Relaxed structures from a DFT study of Cl substituting for Al at the Σ3 (112)[1-10] symmetric tilt grain boundary in CsCl-type RuAl

They can include metastable forms and reference structures, such as a clean host or a free molecule. Learned potentials proposed many of the starting structures, and made any amorphous part.

A bicrystal and its third vector (Al87ClRu88), relaxed in r2SCAN:
176
Lattice="8.4373 5.1668 -0.0005 -8.4373 5.1668 -0.0005 0 -0.0027 27.085" pbc="T T T"
Al 1.054 0.951 -0.001
Ru -3.164 3.515 0.001
Ru 1.055 3.515 -0.001
Ru 5.273 3.515 0
Al -3.164 6.117 -0.002
Al 1.055 6.117 -0.001
Al 5.273 6.117 -0.001
Ru 1.054 8.682 -0.001
Ru -5.274 5.134 1.256
Ru -1.055 5.134 1.256
Ru 3.164 5.133 1.254
Ru 7.382 5.133 1.255
Al -1.055 2.571 1.363
Al 3.163 2.571 1.361
Al -1.054 7.737 1.361
Al 3.164 7.738 1.362
Ru 1.054 1.679 2.455
Al -3.164 4.267 2.52
Al 1.054 4.268 2.517
Al 5.273 4.268 2.518
Ru -3.164 6.844 2.453
Ru 1.055 6.846 2.455
Ru 5.273 6.845 2.455
Al 1.055 9.434 2.517
Al -1.056 0.876 3.746
Ru -5.273 3.453 3.738
Ru -1.055 3.453 3.738
Ru 3.163 3.453 3.735
Al -5.274 6.042 3.745
Al -1.055 6.042 3.746
Al 3.165 6.043 3.746
Ru -1.054 8.62 3.735
Al -3.164 2.567 4.925
Al 1.055 2.572 4.922
Ru -7.383 5.162 4.93
Ru -3.164 5.16 4.936
Ru 1.055 5.162 4.93
Ru 5.273 5.16 4.932
Al -3.164 7.735 4.913
Al 1.054 7.738 4.922
Ru -1.053 1.735 6.168
Al -5.276 4.319 6.17
Al -1.052 4.319 6.17
Al 3.163 4.321 6.167
Ru -5.271 6.903 6.166
Ru -1.057 6.903 6.167
Ru 3.162 6.902 6.167
Al -1.054 9.488 6.167
Al 1.064 0.853 7.364
Ru -3.164 3.436 7.369
Ru 1.057 3.436 7.369
Ru 5.273 3.423 7.357
Al -3.164 6.021 7.377
Al 1.045 6.019 7.364
Al 5.273 6.02 7.362
Ru 1.052 8.603 7.369
Al -1.053 2.602 8.608
Al 3.171 2.598 8.614
Ru -5.26 5.182 8.598
Ru -1.068 5.182 8.599
Ru 3.144 5.177 8.599
Ru 7.402 5.177 8.599
Al -1.062 7.765 8.614
Al 3.162 7.768 8.608
Al 5.273 4.385 9.669
Ru 1.058 1.729 9.8
Al -3.164 4.311 9.793
Al 1.053 4.297 9.79
Ru 1.051 6.895 9.8
Ru 5.273 6.907 9.805
Al 1.056 9.463 9.79
Ru -3.164 6.922 9.909
Al -1.052 0.888 11.011
Al -5.339 5.992 11.014
Al -0.989 5.992 11.014
Al 3.161 6.055 11.011
Ru 3.205 3.445 11.14
Ru -5.274 3.466 11.075
Ru -1.055 3.466 11.075
Ru -1.095 8.612 11.14
Cl -3.164 7.964 11.987
Al -3.164 2.623 12.191
Al 1.039 2.571 12.181
Ru 5.273 5.167 12.233
Al 1.07 7.738 12.181
Ru -7.403 5.169 12.272
Ru -3.164 5.205 12.266
Ru 1.075 5.169 12.272
Ru -1.079 1.652 13.537
Al -5.269 4.207 13.533
Al -1.059 4.207 13.533
Ru 3.189 6.819 13.537
Al 3.091 4.251 13.616
Ru -5.316 6.788 13.565
Ru -1.012 6.788 13.566
Al -0.981 9.418 13.616
Ru -7.352 5.221 14.819
Ru -3.164 5.247 14.792
Ru 1.024 5.221 14.82
Ru 5.273 5.175 14.785
Al -3.164 2.593 14.905
Al 1.041 2.608 14.911
Al -3.164 7.773 14.937
Al 1.068 7.775 14.911
Ru -5.264 3.487 15.999
Ru -1.064 3.487 15.999
Ru 3.154 3.472 16.017
Ru -1.045 8.639 16.017
Al -1.054 0.888 16.058
Al -5.266 6.066 16.089
Al -1.062 6.066 16.09
Al 3.163 6.055 16.057
Ru 1.047 1.714 17.292
Al -3.164 4.299 17.287
Al 1.052 4.292 17.289
Al 5.273 4.298 17.281
Ru -3.164 6.887 17.306
Ru 1.062 6.881 17.292
Ru 5.273 6.88 17.277
Al 1.057 9.458 17.289
Al -1.061 2.595 18.467
Al 3.157 2.594 18.478
Ru -5.273 5.168 18.488
Ru -1.055 5.168 18.489
Ru 3.162 5.17 18.48
Ru 7.385 5.17 18.48
Al -1.048 7.761 18.478
Al 3.17 7.761 18.467
Al 1.055 0.846 19.722
Ru -3.164 3.431 19.715
Ru 1.05 3.431 19.716
Ru 5.273 3.432 19.715
Al -3.164 6.011 19.728
Al 1.054 6.013 19.722
Al 5.273 6.014 19.713
Ru 1.059 8.598 19.716
Ru -1.056 1.733 20.915
Al -5.272 4.317 20.92
Al -1.056 4.317 20.92
Al 3.163 4.317 20.915
Ru -5.274 6.9 20.919
Ru -1.054 6.9 20.92
Ru 3.165 6.899 20.915
Al -1.054 9.484 20.915
Al -3.164 2.567 22.162
Al 1.054 2.567 22.162
Ru -7.383 5.158 22.153
Ru -3.164 5.158 22.156
Ru 1.055 5.158 22.153
Ru 5.273 5.158 22.151
Al -3.164 7.734 22.162
Al 1.055 7.734 22.162
Al -1.055 0.871 23.338
Ru -5.273 3.447 23.349
Ru -1.055 3.447 23.349
Ru 3.164 3.448 23.347
Al -5.274 6.037 23.34
Al -1.054 6.037 23.341
Al 3.164 6.038 23.338
Ru -1.055 8.615 23.347
Ru 1.054 1.674 24.629
Al -3.164 4.261 24.569
Al 1.054 4.263 24.567
Al 5.273 4.262 24.567
Ru -3.164 6.84 24.629
Ru 1.055 6.84 24.629
Ru 5.273 6.839 24.629
Al 1.055 9.429 24.567
Al -1.055 2.565 25.724
Al 3.164 2.565 25.722
Al -1.055 7.732 25.722
Al 3.164 7.731 25.723
Ru -5.274 5.127 25.83
Ru -1.055 5.127 25.83
Ru 3.164 5.127 25.829
Ru 7.382 5.127 25.829

A bicrystal and its third vector (Al43ClRu44), relaxed in r2SCAN:
88
Lattice="4.2186 5.1668 -0.003 -4.2186 5.1668 -0.0031 0.0002 -0.0159 27.0958" pbc="T T T"
Ru 1.055 3.519 0
Al -3.164 6.121 -0.005
Al 1.055 6.121 -0.001
Ru 1.055 8.685 0
Ru -1.054 5.14 1.26
Ru 3.164 5.14 1.257
Al -1.055 2.576 1.364
Al -1.054 7.743 1.358
Ru 1.055 1.682 2.454
Al -3.164 4.27 2.52
Al 1.055 4.271 2.519
Ru 1.055 6.848 2.456
Ru -1.056 3.455 3.738
Al -1.054 6.045 3.744
Al 3.163 6.045 3.747
Ru -1.054 8.622 3.732
Al 1.055 2.57 4.916
Ru -3.164 5.163 4.933
Ru 1.055 5.163 4.932
Al 1.055 7.739 4.923
Ru -1.056 1.736 6.17
Al -1.057 4.321 6.171
Al 3.166 4.321 6.168
Ru -1.053 6.903 6.164
Ru 1.055 3.428 7.358
Al -3.164 6.027 7.363
Al 1.055 6.022 7.369
Ru 1.055 8.603 7.374
Al -1.046 2.6 8.612
Ru -1.082 5.184 8.597
Ru 3.191 5.184 8.6
Al -1.063 7.767 8.606
Al 1.055 4.389 9.665
Al -3.164 4.311 9.803
Ru 1.055 6.926 9.818
Ru 1.055 1.753 9.909
Al -1.002 5.978 11.006
Al 3.112 5.978 11.009
Ru -1.008 3.42 11.135
Ru -1.101 8.587 11.129
Cl 1.055 2.775 11.991
Ru 1.055 5.133 12.248
Ru -3.164 5.161 12.248
Al 1.055 7.769 12.205
Ru -1.11 1.599 13.571
Al -1.141 4.214 13.616
Al 3.251 4.214 13.613
Ru -0.998 6.766 13.565
Ru -3.164 5.233 14.837
Ru 1.055 5.155 14.791
Al 1.055 2.583 14.935
Al 1.055 7.733 14.928
Ru -1.061 3.443 16.026
Ru -1.047 8.609 16.02
Al -1.041 6.025 16.088
Al 3.151 6.025 16.091
Ru 1.055 1.69 17.311
Al -3.163 4.267 17.3
Al 1.055 4.267 17.286
Ru 1.055 6.85 17.307
Al -1.055 2.565 18.489
Ru -1.054 5.139 18.497
Ru 3.165 5.139 18.5
Al -1.053 7.732 18.483
Ru 1.055 3.406 19.726
Al -3.163 5.985 19.734
Al 1.055 5.985 19.734
Ru 1.055 8.57 19.728
Ru -1.054 1.707 20.933
Al -1.055 4.291 20.934
Al 3.165 4.291 20.931
Ru -1.054 6.874 20.927
Al 1.055 2.542 22.174
Ru -3.163 5.133 22.17
Ru 1.055 5.133 22.166
Al 1.055 7.709 22.175
Al -1.054 6.012 23.35
Ru -1.054 3.423 23.363
Al 3.164 6.012 23.353
Ru -1.054 8.589 23.357
Ru 1.055 1.649 24.641
Al -3.163 4.238 24.583
Al 1.055 4.238 24.58
Ru 1.055 6.815 24.641
Al -1.054 2.54 25.738
Al -1.054 7.707 25.732
Ru -1.054 5.104 25.845
Ru 3.164 5.104 25.842

A bicrystal and its third vector (Al21ClRu22), relaxed in r2SCAN:
44
Lattice="4.2186 0 0 0 5.1668 -0.0044 0.0001 -0.023 27.1246" pbc="T T T"
Ru 1.055 3.518 0
Ru 3.164 5.141 1.259
Al 3.164 2.578 1.356
Ru 1.055 1.68 2.45
Al 1.055 4.27 2.516
Al 3.164 0.881 3.747
Ru 3.164 3.456 3.732
Al 1.055 2.567 4.917
Ru 1.055 5.157 4.928
Ru 3.164 1.737 6.167
Al 3.164 4.321 6.167
Al 1.055 0.864 7.36
Ru 1.055 3.432 7.37
Ru 3.164 0.035 8.602
Al 3.164 2.609 8.603
Al 1.055 4.383 9.677
Ru 1.055 1.781 9.935
Al 3.164 0.742 11.008
Ru 3.165 3.387 11.159
Cl 1.055 2.729 12.072
Ru 1.055 5.058 12.207
Ru 3.165 1.573 13.585
Al 3.165 4.246 13.687
Ru 1.055 0.036 14.818
Al 1.055 2.564 14.981
Ru 3.165 3.42 16.049
Al 3.165 0.841 16.117
Ru 1.055 1.676 17.343
Al 1.055 4.264 17.302
Al 3.165 2.556 18.513
Ru 3.165 5.128 18.524
Al 1.055 0.81 19.765
Ru 1.055 3.397 19.751
Ru 3.165 1.7 20.956
Al 3.165 4.283 20.957
Al 1.055 2.536 22.2
Ru 1.055 5.126 22.193
Al 3.165 0.842 23.38
Ru 3.165 3.419 23.385
Al 1.055 4.23 24.61
Ru 1.055 1.641 24.665
Al 3.165 2.534 25.76
Ru 3.165 5.096 25.865
Al 1.055 0.929 27.118
